Relaxed structures from a DFT study of one Zr atom on free-standing monolayer 1H-MoS2 with a vacancy of one Mo and three of its S neighbours (cut from the upper face)

They can include metastable forms and reference structures, such as a clean host or a free molecule. Learned potentials proposed many of the starting structures, and made any amorphous part.

A slab (Mo26S51Zr, net moment 2 μB), relaxed in r2SCAN+rVV10:
78
Lattice="14.2758 8.2421 0 -14.2758 8.2421 0 0 0 17" pbc="T T F"
S 0.033 1.861 6.838
S -1.596 15.524 6.837
S -3.223 1.86 6.852
S -1.632 4.607 6.868
S 1.61 4.587 6.891
S 7.907 4.582 6.934
S -0.014 7.345 6.934
S 9.47 7.352 6.868
S -3.168 12.796 6.89
S -7.989 4.612 7.018
S -4.805 4.589 6.97
S 4.741 4.579 6.951
S -9.614 7.33 7.019
S -6.392 7.327 6.986
S -3.208 7.337 6.951
S 3.163 7.35 6.955
S 6.317 7.351 6.951
S -11.129 10.012 6.963
S -7.959 10.07 6.968
S -4.784 10.07 6.955
S -1.596 10.089 6.95
S 1.575 10.1 6.967
S 4.735 10.114 6.986
S 7.899 10.109 6.97
S 0.041 12.874 6.963
S 3.121 12.903 7.019
Mo -1.593 2.753 8.353
Mo 1.567 2.777 8.427
Mo -0.015 5.469 8.447
Mo 9.531 5.52 8.447
Mo 11.096 8.245 8.353
Mo -1.622 13.738 8.426
Zr -0.029 0.015 8.455
Mo -4.755 2.745 8.503
Mo 4.733 2.755 8.516
Mo -3.187 5.494 8.495
Mo 3.154 5.506 8.5
Mo 6.331 5.512 8.497
Mo -4.784 8.247 8.522
Mo -1.608 8.246 8.497
Mo -7.97 8.255 8.545
Mo 1.567 8.252 8.507
Mo 4.741 8.261 8.522
Mo 7.924 8.255 8.495
Mo -6.363 11.001 8.507
Mo -3.191 11 8.5
Mo -0.019 11.008 8.516
Mo 3.142 11.017 8.544
Mo -9.578 5.53 8.59
Mo -6.372 5.505 8.55
Mo -11.162 8.244 8.592
Mo 6.323 11.008 8.55
Mo 1.555 13.786 8.592
S -3.022 1.745 9.965
S -1.566 4.498 9.989
S 1.534 4.55 10.02
S 7.948 4.616 10.032
S -0.024 7.293 10.032
S 9.597 7.349 9.989
S -3.173 12.881 10.02
S 3.08 1.873 10.06
S -7.955 4.593 10.117
S -4.748 4.566 10.072
S 4.745 4.596 10.057
S -6.365 7.344 10.095
S -3.18 7.319 10.061
S 3.148 7.331 10.066
S 6.347 7.337 10.061
S -9.567 7.384 10.138
S -7.954 10.103 10.076
S -4.775 10.093 10.066
S -1.608 10.076 10.057
S 1.549 10.079 10.076
S 4.733 10.082 10.095
S 7.947 10.071 10.072
S 3.098 12.835 10.138
S -0.083 12.88 10.06
S -12.777 7.377 10.163

A slab (Mo26S51Zr, net moment 2 μB), relaxed in r2SCAN+rVV10:
78
Lattice="14.2758 8.2421 0 -14.2758 8.2421 0 0 0 17" pbc="T T F"
Zr -1.433 0.826 6.302
S -3.321 1.916 7.245
S -1.597 4.687 7.379
S 9.42 7.282 7.38
S 0.197 1.864 7.495
S -4.807 4.627 7.532
S 1.673 4.632 7.467
S -3.189 7.342 7.547
S 6.323 7.333 7.547
S 0.022 7.369 7.524
S -11.018 10.044 7.502
S 7.865 10.091 7.533
S -3.174 12.72 7.468
S -6.37 12.78 7.525
S 0.068 12.762 7.504
S -1.511 15.383 7.499
S -7.977 4.605 7.602
S 4.78 4.581 7.554
S -9.577 7.331 7.587
S -6.369 7.325 7.58
S 3.2 7.35 7.562
S -4.765 10.038 7.562
S -7.912 10.053 7.568
S -1.578 10.055 7.555
S 1.613 10.067 7.568
S 4.748 10.095 7.581
S 3.138 12.87 7.588
Mo -1.566 2.821 8.794
Mo 11.051 8.186 8.796
Mo -4.764 2.75 9.018
Mo 1.678 2.806 8.983
Mo 0.018 5.485 9.003
Mo -1.592 13.628 8.986
Mo -4.741 13.726 9.004
Mo -6.358 5.5 9.133
Mo -3.155 5.478 9.055
Mo 3.19 5.51 9.1
Mo 6.358 5.498 9.099
Mo -7.944 8.241 9.134
Mo -4.766 8.225 9.129
Mo -1.582 8.229 9.099
Mo 1.603 8.24 9.115
Mo 7.955 8.235 9.056
Mo -11.152 8.298 9.12
Mo 4.77 8.256 9.129
Mo -9.493 10.989 9.105
Mo -6.335 10.976 9.115
Mo -3.176 10.966 9.101
Mo 0.013 10.968 9.107
Mo 3.166 11.001 9.135
Mo 6.334 10.998 9.133
Mo 1.514 13.75 9.122
Mo -9.57 5.525 9.152
S -13.204 7.623 9.886
S -2.968 1.713 10.352
S -1.509 4.453 10.526
S 9.665 7.323 10.528
S 3.097 1.865 10.645
S -4.719 4.525 10.628
S 1.548 4.546 10.607
S 0.005 7.273 10.624
S 7.997 10.066 10.628
S -6.297 12.843 10.625
S -3.163 12.871 10.609
S -0.067 12.869 10.647
S -7.953 4.592 10.695
S 4.776 4.582 10.663
S -6.355 7.32 10.698
S -3.154 7.276 10.653
S 3.183 7.32 10.679
S 6.398 7.334 10.653
S -9.606 7.391 10.683
S -7.925 10.08 10.681
S -4.748 10.067 10.679
S -1.581 10.056 10.664
S 1.584 10.065 10.682
S 4.76 10.085 10.698
S 3.073 12.864 10.684

A slab (Mo26S51Zr), relaxed in r2SCAN+rVV10:
78
Lattice="14.2758 8.2421 0 -14.2758 8.2421 0 0 0 17" pbc="T T F"
S 0.051 1.852 6.836
S -1.577 15.514 6.84
S -3.205 1.85 6.853
S -1.614 4.596 6.87
S 1.628 4.577 6.892
S 0.003 7.335 6.936
S 9.487 7.342 6.87
S -6.35 12.814 6.936
S -3.15 12.786 6.892
S -7.971 4.602 7.02
S -4.787 4.579 6.972
S 4.759 4.569 6.952
S -9.596 7.319 7.021
S -6.374 7.317 6.988
S -3.19 7.327 6.953
S 3.18 7.339 6.957
S 6.335 7.341 6.952
S -11.111 10.002 6.964
S -7.941 10.06 6.969
S -4.766 10.06 6.957
S -1.578 10.078 6.952
S 1.593 10.09 6.969
S 4.752 10.104 6.987
S 7.917 10.099 6.972
S 0.058 12.863 6.964
S 3.139 12.893 7.021
Mo -1.574 2.742 8.354
Mo 1.584 2.767 8.427
Mo 0.003 5.459 8.448
Mo 11.112 8.235 8.354
Mo -1.604 13.728 8.428
Mo -4.727 13.752 8.448
Zr -0.01 0.008 8.455
Mo -4.737 2.735 8.504
Mo 4.751 2.744 8.517
Mo -3.169 5.484 8.497
Mo 3.171 5.495 8.501
Mo 6.348 5.501 8.498
Mo -7.952 8.244 8.546
Mo -4.766 8.237 8.524
Mo -1.59 8.235 8.498
Mo 1.585 8.242 8.509
Mo 7.942 8.245 8.497
Mo 4.759 8.251 8.524
Mo -6.345 10.99 8.509
Mo -3.174 10.989 8.501
Mo -0.001 10.997 8.518
Mo 3.16 11.007 8.546
Mo -9.56 5.52 8.592
Mo -6.354 5.494 8.552
Mo -11.144 8.234 8.593
Mo 6.34 10.997 8.552
Mo 1.572 13.776 8.593
S -3.005 1.735 9.966
S -1.548 4.487 9.991
S 1.551 4.539 10.021
S 7.965 4.606 10.034
S -0.006 7.283 10.034
S 9.614 7.339 9.99
S -3.156 12.87 10.022
S 3.097 1.863 10.061
S -7.937 4.583 10.119
S -4.731 4.556 10.074
S 4.763 4.586 10.059
S -6.347 7.334 10.097
S -3.162 7.308 10.063
S 3.165 7.32 10.067
S 6.365 7.326 10.062
S -9.549 7.374 10.14
S -7.937 10.093 10.078
S -4.757 10.082 10.067
S -1.591 10.066 10.059
S 1.567 10.069 10.078
S 4.75 10.072 10.097
S 7.965 10.061 10.074
S 3.115 12.825 10.14
S -0.065 12.87 10.061
S -12.76 7.367 10.164

A slab (Mo26S51Zr), relaxed in r2SCAN+rVV10:
78
Lattice="14.2758 8.2421 0 -14.2758 8.2421 0 0 0 17" pbc="T T F"
S -0.001 1.853 6.836
S -3.197 1.85 6.939
S 3.194 1.85 6.938
S -12.677 7.325 6.926
S 12.675 7.325 6.927
S -0.001 12.788 6.934
S -7.913 4.568 7.04
S -4.759 4.57 7.05
S -1.607 4.605 6.953
S 1.605 4.605 6.953
S 4.757 4.57 7.05
S 7.91 4.568 7.04
S -9.475 7.34 6.957
S 9.473 7.34 6.958
S -0.001 7.353 7.033
S -1.578 10.076 7.048
S 1.576 10.076 7.049
S -3.191 12.778 6.953
S 3.189 12.778 6.953
S -6.332 7.322 7.055
S -3.174 7.335 7.052
S 3.172 7.335 7.052
S 6.33 7.323 7.056
S -7.938 10.079 7.053
S -4.768 10.063 7.054
S 4.766 10.063 7.055
S 7.936 10.079 7.054
Mo -1.545 2.742 8.433
Mo 1.543 2.743 8.432
Mo -11.098 8.228 8.445
Mo 11.096 8.229 8.446
Mo -1.609 13.741 8.43
Mo 1.607 13.741 8.43
Zr 0 0.088 8.545
Mo -9.543 5.512 8.538
Mo -0.001 5.47 8.53
Mo 9.541 5.512 8.539
Mo -4.725 2.73 8.59
Mo 4.723 2.73 8.589
Mo -6.339 5.489 8.607
Mo -3.161 5.482 8.585
Mo 3.159 5.482 8.585
Mo 6.337 5.489 8.607
Mo -7.939 8.237 8.593
Mo -4.755 8.24 8.617
Mo -1.584 8.247 8.605
Mo 1.582 8.247 8.605
Mo 4.753 8.24 8.618
Mo 7.937 8.237 8.594
Mo -6.35 10.987 8.608
Mo -3.172 11.001 8.59
Mo -0.001 11.028 8.588
Mo 3.17 11.001 8.59
Mo 6.348 10.987 8.608
S 2.968 1.722 10.05
S -2.971 1.723 10.051
S -1.532 4.485 10.077
S 1.53 4.484 10.077
S -7.967 4.6 10.136
S 7.964 4.6 10.136
S -9.606 7.333 10.087
S -0.001 7.285 10.133
S 9.604 7.333 10.087
S -1.577 10.104 10.15
S 1.575 10.104 10.15
S -3.122 12.897 10.082
S 3.12 12.897 10.082
S -0.001 13.055 10.051
S -4.733 4.556 10.152
S 4.731 4.555 10.152
S -6.357 7.323 10.164
S -3.158 7.307 10.161
S 3.156 7.307 10.161
S 6.355 7.322 10.164
S -7.964 10.067 10.153
S -4.751 10.086 10.163
S 4.749 10.087 10.164
S 7.961 10.067 10.154
